Relaxed structures: P-3m1 TiTe2(0001) on R-3m CaCN2(01-12)

10 cells of TiTe2(0001) on 6 of CaCN2(01-12), with [1-100] along [20-2-1]; the film is strained by +0.1% and −4.6% in the plane and +2.8% along its normal. The learned potential PET-MAD placed the film on the substrate, for up to three pairs of terminations. DFT then relaxed up to 6 Å on each side of the interface, with the rest of the substrate held and the rest of the film rigid, and the same atoms of each slab alone.

The interface (42 C, 42 Ca, 84 N, 40 Te and 20 Ti atoms), relaxed in r2SCAN+rVV10:
228
Lattice="3.6669 5.3789 0 -14.6676 10.7578 0 0 0 44.8" pbc="T T F"
N -1.832 1.681 6.675
N -9.166 7.06 6.675
N -5.499 7.06 6.675
N -1.832 7.06 6.675
N -12.832 12.439 6.675
N -9.166 12.439 6.675
C -5.498 5.9 7.039
C -1.831 5.9 7.039
C 1.836 5.9 7.039
C -12.832 11.279 7.039
C -9.165 11.279 7.039
C -5.498 11.279 7.039
Ca -3.663 3.148 7.117
Ca 0.003 3.148 7.117
Ca -10.997 8.527 7.117
Ca -7.33 8.527 7.117
Ca -3.664 8.527 7.117
Ca -10.997 13.906 7.117
N -5.497 4.724 7.43
N -1.83 4.724 7.43
N 1.837 4.724 7.43
N -12.831 10.103 7.43
N -9.164 10.103 7.43
N -5.497 10.103 7.43
N -3.667 2.965 9.517
N 0 2.965 9.517
N -11.001 8.344 9.517
N -7.334 8.344 9.517
N -3.667 8.344 9.517
N -11.001 13.723 9.517
Ca -5.499 4.524 9.936
Ca -1.832 4.524 9.936
Ca 1.835 4.524 9.936
Ca -12.832 9.903 9.936
Ca -9.166 9.903 9.936
Ca -5.499 9.903 9.936
C 0 1.831 9.977
C -7.334 7.21 9.977
C -3.667 7.209 9.977
C 0 7.21 9.977
C -11.001 12.588 9.977
C -7.334 12.588 9.977
N 0.001 0.696 10.439
N -7.333 6.075 10.439
N -3.666 6.075 10.439
N 0.001 6.075 10.439
N -11 11.454 10.439
N -7.333 11.454 10.439
N -5.5 4.2 12.397
N -1.833 4.2 12.397
N 1.833 4.2 12.397
N -12.834 9.579 12.397
N -9.167 9.579 12.397
N -5.5 9.579 12.397
Ca 0 0.379 12.881
C -1.834 3.069 12.881
C 1.834 3.069 12.881
Ca -7.334 5.758 12.881
Ca -3.667 5.758 12.881
Ca 0 5.758 12.881
C -9.167 8.448 12.881
C -5.5 8.448 12.881
C -1.834 8.448 12.881
Ca -11.001 11.137 12.881
Ca -7.334 11.137 12.881
C -9.167 13.826 12.881
N -1.834 1.938 13.365
N -9.167 7.317 13.365
N -5.5 7.317 13.365
N -1.833 7.317 13.365
N -12.834 12.696 13.365
N -9.167 12.696 13.365
N 0 0.071 15.316
N -7.334 5.449 15.316
N -3.667 5.449 15.316
N 0 5.449 15.316
N -11.001 10.828 15.316
N -7.334 10.828 15.316
Ca -1.834 1.629 15.8
C -3.667 4.319 15.8
C 0 4.319 15.8
Ca -9.167 7.008 15.8
Ca -5.5 7.008 15.8
Ca -1.834 7.008 15.8
C -11.001 9.697 15.8
C -7.334 9.697 15.8
C -3.667 9.697 15.8
Ca -12.834 12.387 15.8
Ca -9.167 12.387 15.8
C -11.001 15.076 15.8
N -3.667 3.188 16.285
N 0 3.188 16.285
N -11.001 8.567 16.285
N -7.334 8.567 16.285
N -3.667 8.567 16.285
N -11.001 13.946 16.285
N -5.5 6.699 18.235
N -1.833 6.699 18.235
N 1.833 6.699 18.235
N -12.834 12.078 18.235
N -9.167 12.078 18.235
N -5.5 12.078 18.235
Ca -3.667 2.879 18.72
Ca 0 2.879 18.72
C -5.5 5.569 18.72
C -1.834 5.569 18.72
C 1.833 5.569 18.72
Ca -11.001 8.258 18.72
Ca -7.334 8.258 18.72
Ca -3.667 8.258 18.72
C -12.834 10.947 18.72
C -9.167 10.947 18.72
C -5.5 10.947 18.72
Ca -11.001 13.637 18.72
N -5.5 4.438 19.204
N -1.834 4.438 19.204
N 1.833 4.438 19.204
N -12.834 9.817 19.204
N -9.167 9.817 19.204
N -5.5 9.817 19.204
N 0.001 2.555 21.156
N -3.666 7.943 21.162
N -0.003 7.944 21.157
N -7.333 7.956 21.163
N -10.999 13.32 21.157
N -7.334 13.326 21.164
C -0.002 1.419 21.619
Ca -5.499 4.116 21.645
Ca -1.832 4.107 21.633
Ca 1.834 4.109 21.64
C -7.329 6.815 21.613
C -3.662 6.801 21.612
C -0.002 6.8 21.6
Ca -12.839 9.495 21.639
Ca -9.168 9.503 21.647
Ca -5.492 9.503 21.639
C -11.007 12.181 21.614
C -7.33 12.186 21.619
N 0 5.656 22.046
N -0.005 0.283 22.086
N -7.326 5.675 22.068
N -3.658 5.66 22.062
N -11.015 11.043 22.073
N -7.326 11.047 22.075
N -1.821 3.905 24.118
N 1.823 3.904 24.118
N -9.171 9.297 24.138
N -5.473 9.323 24.121
N -1.835 9.308 24.138
N -9.181 14.685 24.128
Ca -0.003 5.468 24.445
C -9.181 13.49 24.438
Ca -0.015 0.084 24.491
C -1.837 2.72 24.466
C 1.815 2.727 24.497
Ca -7.314 5.504 24.471
Ca -3.646 5.461 24.468
C -9.169 8.114 24.494
C -5.459 8.134 24.457
C -1.826 8.118 24.473
Ca -7.323 10.848 24.476
Ca -11.022 10.85 24.475
N -9.18 12.309 24.736
N -1.85 1.55 24.806
N -1.821 6.946 24.804
N -5.448 6.958 24.777
N -9.166 6.949 24.854
N -12.858 12.324 24.869
Te -0.454 2.09 27.842
Te -3.444 4.239 27.818
Te -0.115 5.853 27.843
Te -3.1 8.007 27.845
Te -6.411 6.392 27.907
Te -6.018 10.159 27.929
Te -12.166 10.676 27.918
Te -11.815 14.444 27.857
Te -9.291 8.545 27.959
Te -8.884 12.311 27.974
Ti -2.563 2.273 29.561
Ti 0.739 3.885 29.591
Ti -5.553 4.398 29.601
Ti -2.233 6.033 29.567
Ti -5.176 8.158 29.641
Ti -14.293 10.895 29.604
Ti -8.475 6.558 29.698
Ti -11.371 8.716 29.727
Ti -8.1 10.328 29.724
Ti -10.988 12.504 29.665
Te -1.388 4.063 31.303
Te 1.908 5.687 31.317
Te -4.315 6.172 31.332
Te -1.009 7.804 31.302
Te -7.244 8.336 31.416
Te -3.95 9.935 31.378
Te -10.2 10.531 31.438
Te -6.885 12.114 31.449
Te -13.13 12.682 31.354
Te -9.841 14.312 31.398
Te -0.599 2.076 34.682
Te -3.532 4.227 34.682
Te -0.232 5.841 34.682
Te -6.466 6.379 34.682
Te -3.166 7.992 34.682
Te -9.399 8.53 34.682
Te -6.099 10.144 34.682
Te -12.333 10.682 34.682
Te -9.033 12.296 34.682
Te -11.966 14.447 34.682
Ti -2.696 2.264 36.427
Ti 0.604 3.878 36.427
Ti -5.629 4.416 36.427
Ti -2.329 6.029 36.427
Ti -8.563 6.567 36.427
Ti -5.263 8.181 36.427
Ti -11.496 8.719 36.427
Ti -8.196 10.332 36.427
Ti -14.43 10.87 36.427
Ti -11.13 12.484 36.427
Te -1.497 4.045 38.182
Te 1.803 5.659 38.182
Te -4.431 6.197 38.182
Te -1.13 7.811 38.182
Te -7.364 8.348 38.182
Te -4.064 9.962 38.182
Te -10.298 10.5 38.182
Te -6.997 12.114 38.182
Te -13.231 12.652 38.182
Te -9.931 14.265 38.182

The strained slab of P-3m1 TiTe2(0001) alone (40 Te and 20 Ti atoms), relaxed in r2SCAN+rVV10:
60
Lattice="3.6669 5.3789 0 -14.6676 10.7578 0 0 0 24" pbc="T T F"
Te -0.477 2.082 6.869
Te -3.41 4.233 6.868
Te -0.11 5.848 6.868
Te -6.344 6.385 6.868
Te -3.044 7.999 6.868
Te -9.277 8.538 6.868
Te -5.977 10.151 6.868
Te -12.211 10.688 6.869
Te -8.911 12.303 6.869
Te -11.845 14.454 6.869
Ti -2.578 2.261 8.62
Ti 0.723 3.875 8.618
Ti -5.51 4.416 8.618
Ti -2.21 6.027 8.618
Ti -8.445 6.565 8.618
Ti -5.142 8.18 8.618
Ti -11.378 8.718 8.618
Ti -8.077 10.329 8.619
Ti -14.311 10.87 8.619
Ti -11.01 12.483 8.619
Te -1.379 4.051 10.348
Te 1.921 5.664 10.348
Te -4.312 6.202 10.348
Te -1.012 7.816 10.347
Te -7.245 8.354 10.347
Te -3.945 9.967 10.347
Te -10.179 10.506 10.348
Te -6.879 12.12 10.347
Te -13.113 12.657 10.348
Te -9.813 14.271 10.348
Te -0.578 2.072 13.616
Te -3.512 4.224 13.616
Te -0.212 5.837 13.616
Te -6.446 6.375 13.616
Te -3.145 7.989 13.616
Te -9.379 8.527 13.616
Te -6.079 10.14 13.616
Te -12.312 10.678 13.616
Te -9.012 12.292 13.616
Te -11.946 14.444 13.616
Ti -2.676 2.26 15.361
Ti 0.625 3.874 15.361
Ti -5.609 4.412 15.361
Ti -2.309 6.026 15.361
Ti -8.543 6.564 15.361
Ti -5.242 8.177 15.361
Ti -11.476 8.715 15.361
Ti -8.176 10.329 15.361
Ti -14.41 10.867 15.361
Ti -11.109 12.48 15.361
Te -1.477 4.042 17.115
Te 1.823 5.655 17.115
Te -4.41 6.193 17.115
Te -1.11 7.807 17.115
Te -7.344 8.345 17.115
Te -4.043 9.958 17.115
Te -10.277 10.496 17.115
Te -6.977 12.11 17.115
Te -13.211 12.648 17.115
Te -9.911 14.262 17.115
